Relaxed structures: P-3m1 La2O3(0001) on P21/c LaVO4(010)

7 cells of La2O3(0001) on 2 of LaVO4(010), with [1-100] along [100]; the film is strained by −0.3% and −2.3% in the plane and +1.8% along its normal. The learned potential PET-MAD placed the film on the substrate, for up to three pairs of terminations. DFT then relaxed up to 6 Å on each side of the interface, with the rest of the substrate held and the rest of the film rigid, and the same atoms of each slab alone.

The strained slab of P-3m1 La2O3(0001) alone (42 La and 63 O atoms), relaxed in r2SCAN+rVV10:
105
Lattice="6.707 0 0 3.0819 13.5573 0 0 0 30.24" pbc="T T F"
O 5.136 0.097 6.745
O 4.981 7.844 6.749
O 1.744 2.034 6.75
O 5.058 3.971 6.752
O 1.666 5.907 6.751
O 8.295 9.781 6.756
O 4.902 11.717 6.754
La 2.9 0.118 7.394
La 6.215 2.054 7.394
La 2.821 3.991 7.395
La 6.136 5.928 7.394
La 2.745 7.864 7.395
La 6.057 9.801 7.396
La 9.371 11.742 7.394
O 0.662 0.075 8.929
O 3.982 2.006 8.93
O 7.296 3.945 8.931
O 3.904 5.884 8.93
O 7.217 7.818 8.932
O 3.831 9.751 8.933
O 7.142 11.698 8.93
La 5.138 0.046 10.448
La 1.745 1.983 10.448
La 5.061 3.919 10.448
La 1.668 5.856 10.448
La 4.984 7.794 10.448
La 8.299 9.729 10.448
La 4.906 11.666 10.448
O 2.901 0.067 11.13
O 6.217 2.004 11.131
O 2.825 3.94 11.13
O 6.139 5.877 11.13
O 2.747 7.814 11.131
O 6.063 9.752 11.13
O 2.67 11.687 11.129
O 5.138 0.038 12.918
O 1.746 1.975 12.918
O 5.06 3.912 12.918
O 1.668 5.848 12.918
O 4.983 7.785 12.918
O 8.297 9.722 12.918
O 4.905 11.659 12.918
La 2.902 0.06 13.597
La 6.217 1.997 13.597
La 2.825 3.934 13.597
La 6.139 5.871 13.597
La 2.747 7.807 13.597
La 6.062 9.744 13.597
La 2.669 11.681 13.597
O 0.668 0.046 15.123
O 3.982 1.983 15.123
O 7.297 3.919 15.123
O 3.905 5.856 15.123
O 7.219 7.793 15.123
O 3.827 9.73 15.123
O 7.142 11.666 15.123
La 5.141 0.032 16.65
La 1.749 1.969 16.65
La 5.063 3.906 16.65
La 1.671 5.842 16.65
La 4.986 7.779 16.65
La 8.3 9.716 16.65
La 4.908 11.653 16.65
O 2.904 0.054 17.33
O 6.219 1.991 17.33
O 2.827 3.928 17.33
O 6.141 5.864 17.33
O 2.749 7.801 17.33
O 6.064 9.738 17.33
O 2.672 11.675 17.33
O 5.14 0.028 19.097
O 1.748 1.965 19.097
O 5.063 3.902 19.097
O 1.67 5.838 19.097
O 4.985 7.775 19.097
O 8.3 9.712 19.097
O 4.907 11.649 19.097
La 2.901 0.047 19.789
La 6.215 1.984 19.789
La 2.823 3.92 19.789
La 6.138 5.857 19.789
La 2.745 7.794 19.789
La 6.06 9.731 19.789
La 2.668 11.667 19.789
O 0.672 0.027 21.311
O 3.986 1.964 21.311
O 7.301 3.9 21.311
O 3.909 5.837 21.311
O 7.223 7.774 21.311
O 3.831 9.71 21.311
O 7.146 11.647 21.311
La 1.751 1.917 22.866
La 5.066 3.854 22.866
La 1.674 5.79 22.866
La 4.988 7.727 22.866
La 8.303 9.664 22.866
La 4.911 11.601 22.866
La 8.225 13.537 22.866
O 6.223 1.935 23.529
O 2.83 3.872 23.529
O 6.145 5.808 23.529
O 2.753 7.745 23.529
O 6.068 9.682 23.529
O 2.675 11.619 23.529
O 5.99 13.555 23.529
